Relaxed structures: Pnma MoO3(100) on Pnma BiCuS2(001)

5 cells of MoO3(100) on 3 of BiCuS2(001), with [001] along [010]; the film is strained by +0.5% and −0.2% in the plane and −0.1% along its normal. The learned potential PET-MAD placed the film on the substrate, for up to three pairs of terminations. DFT then relaxed up to 6 Å on each side of the interface, with the rest of the substrate held and the rest of the film rigid, and the same atoms of each slab alone.

The interface (24 Bi, 24 Cu, 30 Mo, 90 O and 48 S atoms), relaxed in r2SCAN+rVV10:
216
Lattice="3.8918 0 0 0 18.536 0 0 0 64" pbc="T T F"
S 2.918 5.334 7.517
S 2.918 11.513 7.517
S 2.918 17.691 7.517
Cu 2.921 1.258 8.212
Cu 2.921 7.437 8.212
Cu 2.921 13.616 8.212
S 0.976 2.244 8.692
S 0.976 8.422 8.692
S 0.976 14.601 8.692
Bi 0.972 4.765 9.215
Bi 0.972 10.944 9.215
Bi 0.972 17.122 9.215
Bi 2.916 1.469 11.193
Bi 2.916 7.648 11.193
Bi 2.916 13.827 11.193
S 2.918 3.983 11.67
S 2.918 10.161 11.67
S 2.918 16.34 11.67
Cu 0.973 4.657 12.73
Cu 0.973 10.836 12.73
Cu 0.973 17.015 12.73
S 0.973 0.754 12.845
S 0.973 6.933 12.845
S 0.973 13.112 12.845
S 0.973 3.844 14.862
S 0.973 10.022 14.862
S 0.973 16.201 14.862
Cu 0.973 1.568 14.977
Cu 0.973 7.747 14.977
Cu 0.973 13.925 14.977
S 2.919 0.854 16.028
S 2.919 7.033 16.028
S 2.919 13.212 16.028
Bi 2.919 4.52 16.56
Bi 2.919 10.699 16.56
Bi 2.919 16.877 16.56
Bi 0.973 1.659 18.34
Bi 0.973 7.837 18.34
Bi 0.973 14.016 18.34
S 0.973 5.324 18.872
S 0.973 11.503 18.872
S 0.973 17.682 18.872
Cu 2.919 4.611 19.923
Cu 2.919 10.789 19.923
Cu 2.919 16.968 19.923
S 2.919 2.335 20.037
S 2.919 8.514 20.037
S 2.919 14.692 20.037
S 2.919 5.424 22.054
S 2.919 11.603 22.054
S 2.919 17.782 22.054
Cu 2.919 1.521 22.169
Cu 2.919 7.7 22.169
Cu 2.919 13.879 22.169
S 0.973 2.235 23.22
S 0.973 8.414 23.22
S 0.973 14.592 23.22
Bi 0.973 4.748 23.752
Bi 0.973 10.927 23.752
Bi 0.973 17.105 23.752
Bi 2.919 1.431 25.532
Bi 2.919 7.609 25.532
Bi 2.919 13.788 25.532
S 2.919 3.944 26.064
S 2.919 10.122 26.064
S 2.919 16.301 26.064
Cu 0.973 4.657 27.115
Cu 0.973 10.836 27.115
Cu 0.973 17.015 27.115
S 0.973 0.754 27.23
S 0.973 6.933 27.23
S 0.973 13.112 27.23
S 0.973 3.844 29.246
S 0.973 10.022 29.246
S 0.973 16.201 29.246
Cu 0.973 1.568 29.361
Cu 0.973 7.747 29.361
Cu 0.973 13.925 29.361
S 2.918 0.903 30.439
S 2.919 7.06 30.418
S 2.919 13.234 30.384
Bi 2.919 4.56 30.924
Bi 2.918 10.736 30.911
Bi 2.919 16.934 30.916
Bi 0.971 14.077 32.791
Bi 0.97 7.888 32.88
Bi 0.968 1.682 32.954
S 0.974 11.542 33.28
S 0.974 5.352 33.41
S 0.97 17.668 33.396
Cu 2.921 10.652 33.931
Cu 2.921 4.403 33.997
Cu 2.916 16.723 33.959
S 2.916 8.522 34.532
S 2.917 14.558 34.484
S 2.914 2.264 34.627
O 0.95 0.182 36.596
O 0.952 4.021 36.598
O 0.95 7.537 36.63
O 0.947 11.335 36.577
O 0.951 15.182 36.631
Mo 0.789 11.356 38.246
Mo 0.789 0.235 38.261
Mo 0.789 3.951 38.266
Mo 0.786 7.638 38.29
Mo 0.784 15.079 38.293
O 2.937 11.359 38.449
O 2.936 0.239 38.465
O 2.936 3.944 38.462
O 2.933 7.653 38.49
O 2.932 15.066 38.488
O 1.052 2.093 38.761
O 1.051 5.79 38.833
O 1.051 9.506 38.773
O 1.05 13.21 38.765
O 1.05 16.929 38.828
O 1.073 0.244 40.617
O 1.073 3.941 40.614
O 1.074 7.655 40.621
O 1.071 11.361 40.605
O 1.074 15.064 40.617
O 3.088 2.093 40.915
O 3.09 5.796 40.925
O 3.086 9.511 40.917
O 3.085 13.209 40.916
O 3.089 16.922 40.925
Mo 1.355 2.092 41.143
Mo 1.358 5.796 41.142
Mo 1.353 9.509 41.142
Mo 1.352 13.21 41.142
Mo 1.357 16.925 41.142
O 1.192 2.092 42.804
O 1.192 5.799 42.804
O 1.192 9.507 42.804
O 1.192 13.214 42.804
O 1.192 16.921 42.804
O 3.137 0.241 43.403
O 3.137 3.949 43.403
O 3.137 7.656 43.403
O 3.137 11.363 43.403
O 3.137 15.07 43.403
Mo 3.302 0.26 45.071
Mo 3.302 3.967 45.071
Mo 3.302 7.674 45.071
Mo 3.302 11.381 45.071
Mo 3.302 15.089 45.071
O 1.14 0.309 45.304
O 1.14 4.016 45.304
O 1.14 7.723 45.304
O 1.14 11.43 45.304
O 1.14 15.137 45.304
O 3.016 2.133 45.587
O 3.016 5.84 45.587
O 3.016 9.547 45.587
O 3.016 13.255 45.587
O 3.016 16.962 45.587
O 2.999 0.27 47.416
O 2.999 3.977 47.416
O 2.999 7.684 47.416
O 2.999 11.391 47.416
O 2.999 15.098 47.416
O 0.983 2.104 47.707
O 0.983 5.812 47.707
O 0.983 9.519 47.707
O 0.983 13.226 47.707
O 0.983 16.933 47.707
Mo 2.713 2.133 47.936
Mo 2.713 5.84 47.936
Mo 2.713 9.547 47.936
Mo 2.713 13.255 47.936
Mo 2.713 16.962 47.936
O 2.873 2.144 49.603
O 2.873 5.851 49.603
O 2.873 9.558 49.603
O 2.873 13.265 49.603
O 2.873 16.973 49.603
O 0.926 0.294 50.21
O 0.926 4.002 50.21
O 0.926 7.709 50.21
O 0.926 11.416 50.21
O 0.926 15.123 50.21
Mo 0.771 0.293 51.875
Mo 0.771 4 51.875
Mo 0.771 7.707 51.875
Mo 0.771 11.415 51.875
Mo 0.771 15.122 51.875
O 2.932 0.29 52.108
O 2.932 3.998 52.108
O 2.932 7.705 52.108
O 2.932 11.412 52.108
O 2.932 15.119 52.108
O 1.053 2.144 52.393
O 1.053 5.851 52.393
O 1.053 9.559 52.393
O 1.053 13.266 52.393
O 1.053 16.973 52.393
O 1.046 0.29 54.232
O 1.046 3.997 54.232
O 1.046 7.704 54.232
O 1.046 11.411 54.232
O 1.046 15.118 54.232
O 3.065 2.143 54.545
O 3.065 5.851 54.545
O 3.065 9.558 54.545
O 3.065 13.265 54.545
O 3.065 16.972 54.545
Mo 1.329 2.139 54.764
Mo 1.329 5.846 54.764
Mo 1.329 9.553 54.764
Mo 1.329 13.26 54.764
Mo 1.329 16.968 54.764
O 1.163 2.141 56.421
O 1.163 5.848 56.421
O 1.163 9.555 56.421
O 1.163 13.263 56.421
O 1.163 16.97 56.421

The strained slab of Pnma MoO3(100) alone (30 Mo and 90 O atoms), relaxed in r2SCAN+rVV10:
120
Lattice="3.8918 0 0 0 18.536 0 0 0 33.6" pbc="T T F"
O 0.96 0.239 6.956
O 0.96 3.946 6.956
O 0.959 7.654 6.956
O 0.959 11.361 6.956
O 0.96 15.068 6.956
Mo 0.796 0.239 8.613
Mo 0.797 3.946 8.613
Mo 0.797 7.654 8.613
Mo 0.797 11.361 8.613
Mo 0.797 15.068 8.613
O 2.952 0.241 8.835
O 2.952 3.948 8.835
O 2.952 7.656 8.835
O 2.952 11.363 8.835
O 2.952 15.07 8.835
O 1.082 2.095 9.137
O 1.082 5.802 9.137
O 1.082 9.509 9.137
O 1.082 13.216 9.137
O 1.082 16.924 9.137
O 1.089 0.24 10.972
O 1.09 3.947 10.972
O 1.089 7.654 10.972
O 1.089 11.361 10.972
O 1.089 15.069 10.972
O 3.108 2.094 11.268
O 3.108 5.801 11.268
O 3.108 9.508 11.268
O 3.108 13.215 11.268
O 3.108 16.922 11.268
Mo 1.377 2.093 11.491
Mo 1.377 5.8 11.491
Mo 1.377 9.507 11.491
Mo 1.377 13.214 11.491
Mo 1.377 16.922 11.491
O 1.213 2.093 13.153
O 1.213 5.8 13.153
O 1.213 9.507 13.153
O 1.213 13.215 13.153
O 1.213 16.922 13.153
O 3.159 0.242 13.752
O 3.159 3.949 13.752
O 3.159 7.657 13.752
O 3.159 11.364 13.752
O 3.159 15.071 13.752
Mo 3.324 0.261 15.42
Mo 3.324 3.968 15.42
Mo 3.324 7.675 15.42
Mo 3.324 11.382 15.42
Mo 3.324 15.089 15.42
O 1.162 0.309 15.653
O 1.162 4.017 15.653
O 1.162 7.724 15.653
O 1.162 11.431 15.653
O 1.162 15.138 15.653
O 3.037 2.134 15.936
O 3.037 5.841 15.936
O 3.037 9.548 15.936
O 3.037 13.255 15.936
O 3.037 16.962 15.936
O 3.021 0.271 17.765
O 3.021 3.978 17.765
O 3.021 7.685 17.765
O 3.021 11.392 17.765
O 3.021 15.099 17.765
O 1.004 2.105 18.056
O 1.004 5.812 18.056
O 1.004 9.52 18.056
O 1.004 13.227 18.056
O 1.004 16.934 18.056
Mo 2.735 2.134 18.285
Mo 2.735 5.841 18.285
Mo 2.735 9.548 18.285
Mo 2.735 13.255 18.285
Mo 2.735 16.963 18.285
O 2.895 2.145 19.953
O 2.895 5.852 19.953
O 2.895 9.559 19.953
O 2.895 13.266 19.953
O 2.895 16.973 19.953
O 0.947 0.295 20.56
O 0.947 4.002 20.56
O 0.947 7.71 20.56
O 0.947 11.417 20.56
O 0.947 15.124 20.56
Mo 0.792 0.294 22.224
Mo 0.792 4.001 22.224
Mo 0.792 7.708 22.224
Mo 0.792 11.415 22.224
Mo 0.792 15.123 22.224
O 2.953 0.291 22.457
O 2.953 3.998 22.457
O 2.953 7.706 22.457
O 2.953 11.413 22.457
O 2.953 15.12 22.457
O 1.075 2.145 22.742
O 1.075 5.852 22.742
O 1.075 9.559 22.742
O 1.075 13.267 22.742
O 1.075 16.974 22.742
O 1.067 0.29 24.582
O 1.067 3.998 24.582
O 1.067 7.705 24.582
O 1.067 11.412 24.582
O 1.067 15.119 24.582
O 3.087 2.144 24.894
O 3.087 5.851 24.894
O 3.087 9.559 24.894
O 3.087 13.266 24.894
O 3.087 16.973 24.894
Mo 1.35 2.14 25.114
Mo 1.35 5.847 25.114
Mo 1.35 9.554 25.114
Mo 1.35 13.261 25.114
Mo 1.35 16.968 25.114
O 1.184 2.142 26.771
O 1.184 5.849 26.771
O 1.184 9.556 26.771
O 1.184 13.263 26.771
O 1.184 16.971 26.771
